Relaxed structures from a DFT study of interstitial H in WS2 (P63/mmc); 2H polytype, at the measured lattice

They can include metastable forms, forms that only their symmetry keeps from distorting, and reference structures, such as a clean host or a free molecule. Many lattices were held, and may come from another functional. Learned potentials proposed many of the starting structures, and made any amorphous part.

A supercell with the defect (1 H, 48 S and 24 W atoms, net moment 1 μB), relaxed in r2SCAN:
73
Lattice="-9.459 5.4612 0 -9.459 -5.4612 0 3.153 0 12.323" pbc="T T T"
S -7.882 -4.563 1.532
S -12.609 -1.827 1.52
S -9.454 -1.828 1.522
S -6.3 -1.822 1.533
S -3.149 -1.826 1.522
S -14.186 0.904 1.522
S -11.033 0.904 1.521
S -7.88 0.904 1.523
S -4.726 0.903 1.523
S -1.573 0.904 1.522
S -9.455 3.633 1.523
S -6.303 3.634 1.523
W -9.456 -3.647 3.089
W -6.301 -3.648 3.091
W -14.185 -0.917 3.086
W -11.031 -0.917 3.086
W -7.879 -0.916 3.089
W -4.721 -0.916 3.092
W -1.571 -0.918 3.087
W -12.608 1.814 3.086
W -9.456 1.813 3.087
W -6.301 1.813 3.087
W -3.149 1.814 3.086
W -7.879 4.539 3.092
S -12.609 -1.826 4.65
S -7.88 -4.558 4.654
S -9.457 -1.826 4.652
S -6.302 -1.825 4.655
S -3.147 -1.828 4.653
S -14.183 0.903 4.652
S -11.034 0.904 4.651
S -7.879 0.905 4.652
S -4.725 0.906 4.653
S -1.574 0.903 4.652
S -9.457 3.633 4.653
S -6.3 3.633 4.653
S -9.444 1.828 7.649
S -9.461 -3.642 7.669
S -6.304 -3.639 7.675
S -14.19 -0.899 7.678
S -11.031 -0.92 7.65
S -7.88 -0.906 7.667
S -4.726 -0.905 7.675
S -1.582 -0.907 7.678
S -12.621 1.83 7.691
S -6.302 1.832 7.668
S -3.154 1.829 7.673
S -7.886 4.556 7.675
W -7.889 -4.544 9.236
W -12.611 -1.806 9.236
W -9.459 -1.818 9.228
W -6.309 -1.813 9.236
W -11.013 0.903 9.185
W -7.879 0.919 9.228
W -4.734 0.923 9.235
W -1.58 0.917 9.238
W -9.466 3.64 9.236
W -6.308 3.648 9.239
W -3.163 -1.809 9.255
W -14.199 0.922 9.256
S -9.464 -3.632 10.801
S -6.323 -3.63 10.806
S -14.19 -0.912 10.807
S -11.032 -0.89 10.787
S -7.887 -0.902 10.795
S -4.742 -0.889 10.804
S -1.571 -0.9 10.806
S -9.47 1.815 10.788
S -6.311 1.828 10.801
S -3.154 1.833 10.8
S -7.89 4.553 10.8
S -12.699 1.876 10.895
H -4.128 -3.076 11.889

A supercell with the defect (1 H, 48 S and 24 W atoms, net moment 1 μB), relaxed in HSE06:
73
Lattice="-9.459 5.4612 0 -9.459 -5.4612 0 3.153 0 12.323" pbc="T T T"
S -7.881 -4.569 1.545
S -12.608 -1.833 1.534
S -9.454 -1.834 1.536
S -6.3 -1.828 1.546
S -3.149 -1.833 1.535
S -14.185 0.898 1.536
S -11.032 0.897 1.535
S -7.879 0.897 1.536
S -4.725 0.897 1.536
S -1.572 0.897 1.536
S -9.454 3.627 1.536
S -6.303 3.627 1.536
W -9.456 -3.654 3.09
W -6.301 -3.655 3.092
W -14.184 -0.924 3.087
W -11.031 -0.924 3.088
W -7.879 -0.923 3.091
W -4.721 -0.922 3.092
W -1.571 -0.924 3.088
W -12.608 1.807 3.087
W -9.455 1.807 3.088
W -6.301 1.807 3.088
W -3.148 1.808 3.088
W -7.878 4.533 3.092
S -7.879 -4.565 4.643
S -12.609 -1.832 4.639
S -9.456 -1.832 4.642
S -6.301 -1.832 4.643
S -3.146 -1.834 4.641
S -14.183 0.897 4.641
S -11.033 0.897 4.64
S -7.879 0.899 4.641
S -4.724 0.9 4.642
S -1.574 0.897 4.641
S -9.456 3.627 4.642
S -6.3 3.627 4.642
S -9.461 -3.638 7.68
S -6.304 -3.633 7.687
S -14.191 -0.892 7.692
S -11.031 -0.92 7.657
S -7.879 -0.901 7.677
S -4.725 -0.9 7.688
S -1.583 -0.902 7.692
S -12.621 1.837 7.706
S -9.44 1.838 7.657
S -6.301 1.838 7.679
S -3.154 1.834 7.685
S -7.885 4.562 7.687
W -7.889 -4.539 9.236
W -12.612 -1.802 9.236
W -9.459 -1.813 9.225
W -6.31 -1.807 9.235
W -11.008 0.905 9.175
W -7.879 0.925 9.225
W -4.734 0.929 9.234
W -1.58 0.923 9.237
W -9.465 3.647 9.236
W -6.308 3.654 9.238
W -3.164 -1.801 9.258
W -14.2 0.927 9.258
S -9.464 -3.625 10.787
S -6.325 -3.623 10.793
S -14.19 -0.909 10.794
S -11.032 -0.883 10.771
S -7.888 -0.895 10.78
S -4.744 -0.882 10.792
S -1.569 -0.893 10.794
S -9.471 1.82 10.771
S -6.312 1.833 10.788
S -3.154 1.838 10.788
S -7.889 4.559 10.788
S -12.713 1.89 10.896
H -4.142 -3.062 11.867

A supercell with the defect (1 H, 48 S and 24 W atoms, net moment 1 μB), relaxed in PBEsol:
73
Lattice="-9.459 5.4612 0 -9.459 -5.4612 0 3.153 0 12.323" pbc="T T T"
S -7.881 -4.561 1.524
S -12.608 -1.83 1.518
S -9.453 -1.831 1.517
S -6.303 -1.829 1.525
S -3.149 -1.83 1.518
S -14.185 0.901 1.519
S -11.032 0.9 1.518
S -7.879 0.9 1.519
S -4.725 0.9 1.52
S -1.573 0.9 1.519
S -9.454 3.63 1.519
S -6.303 3.63 1.519
W -9.455 -3.65 3.085
W -6.301 -3.651 3.088
W -14.184 -0.921 3.083
W -11.03 -0.921 3.084
W -7.879 -0.921 3.086
W -4.722 -0.921 3.088
W -1.57 -0.922 3.084
W -12.608 1.811 3.083
W -9.455 1.81 3.084
W -6.301 1.809 3.085
W -3.148 1.81 3.084
W -7.878 4.538 3.089
S -12.608 -1.829 4.649
S -14.183 0.9 4.65
S -11.033 0.9 4.649
S -1.573 0.9 4.649
S -7.88 -4.561 4.652
S -9.455 -1.83 4.651
S -6.302 -1.829 4.652
S -3.147 -1.831 4.65
S -7.879 0.901 4.65
S -4.724 0.902 4.651
S -9.455 3.629 4.651
S -6.3 3.63 4.651
S -9.462 -3.637 7.671
S -6.306 -3.634 7.673
S -14.191 -0.897 7.677
S -11.031 -0.908 7.659
S -7.882 -0.902 7.669
S -4.728 -0.902 7.674
S -1.582 -0.903 7.677
S -12.622 1.834 7.686
S -9.451 1.826 7.657
S -6.304 1.834 7.669
S -3.155 1.833 7.674
S -7.887 4.559 7.676
W -7.888 -4.539 9.238
W -12.611 -1.803 9.238
W -9.459 -1.815 9.233
W -6.309 -1.81 9.238
W -11.023 0.912 9.202
W -7.88 0.922 9.232
W -4.734 0.924 9.236
W -1.581 0.921 9.239
W -9.467 3.642 9.237
W -6.309 3.651 9.239
W -3.164 -1.806 9.252
W -14.199 0.926 9.253
S -9.464 -3.629 10.803
S -6.315 -3.624 10.811
S -14.191 -0.908 10.807
S -11.033 -0.89 10.794
S -7.886 -0.899 10.799
S -4.74 -0.894 10.809
S -1.572 -0.897 10.807
S -9.467 1.82 10.794
S -6.311 1.831 10.804
S -3.155 1.835 10.802
S -7.89 4.558 10.802
S -12.695 1.877 10.874
H -4.126 -3.074 11.938

A supercell with the defect (1 H, 48 S and 24 W atoms, net moment 1 μB), relaxed in RPBE:
73
Lattice="-9.459 5.4612 0 -9.459 -5.4612 0 3.153 0 12.323" pbc="T T T"
S -7.883 -4.564 1.514
S -12.609 -1.829 1.503
S -9.454 -1.83 1.504
S -6.302 -1.824 1.515
S -3.15 -1.828 1.504
S -14.187 0.902 1.504
S -11.033 0.902 1.503
S -7.88 0.901 1.505
S -4.726 0.901 1.506
S -1.573 0.901 1.505
S -9.455 3.631 1.505
S -6.304 3.632 1.505
W -6.302 -3.65 3.09
W -9.456 -3.649 3.088
W -14.185 -0.92 3.084
W -11.031 -0.92 3.085
W -7.88 -0.919 3.089
W -4.722 -0.918 3.091
W -1.571 -0.921 3.086
W -12.608 1.812 3.085
W -9.456 1.811 3.086
W -6.302 1.811 3.086
W -3.149 1.812 3.085
W -7.879 4.537 3.092
S -7.88 -4.56 4.671
S -12.609 -1.828 4.666
S -9.457 -1.828 4.669
S -6.302 -1.827 4.671
S -3.147 -1.83 4.669
S -14.183 0.901 4.668
S -11.034 0.902 4.666
S -7.88 0.903 4.668
S -4.725 0.904 4.669
S -1.575 0.901 4.668
S -9.457 3.63 4.669
S -6.3 3.631 4.669
S -11.029 -0.915 7.636
S -9.445 1.827 7.634
S -9.461 -3.64 7.653
S -6.303 -3.636 7.658
S -14.19 -0.897 7.661
S -7.88 -0.904 7.651
S -4.726 -0.904 7.659
S -1.582 -0.905 7.661
S -12.621 1.832 7.669
S -6.302 1.833 7.652
S -3.154 1.831 7.657
S -7.886 4.558 7.659
W -7.888 -4.542 9.236
W -12.61 -1.803 9.236
W -9.459 -1.816 9.23
W -6.308 -1.811 9.237
W -11.016 0.907 9.188
W -7.879 0.921 9.23
W -4.733 0.925 9.235
W -1.58 0.92 9.238
W -9.467 3.641 9.236
W -6.308 3.65 9.239
W -3.163 -1.809 9.254
W -14.196 0.925 9.254
S -9.463 -3.63 10.818
S -6.319 -3.627 10.825
S -14.19 -0.91 10.823
S -11.032 -0.888 10.805
S -7.886 -0.9 10.813
S -4.74 -0.891 10.822
S -1.571 -0.898 10.823
S -9.47 1.817 10.806
S -6.311 1.83 10.819
S -3.154 1.835 10.817
S -7.89 4.555 10.817
S -12.698 1.877 10.905
H -4.137 -3.069 11.912
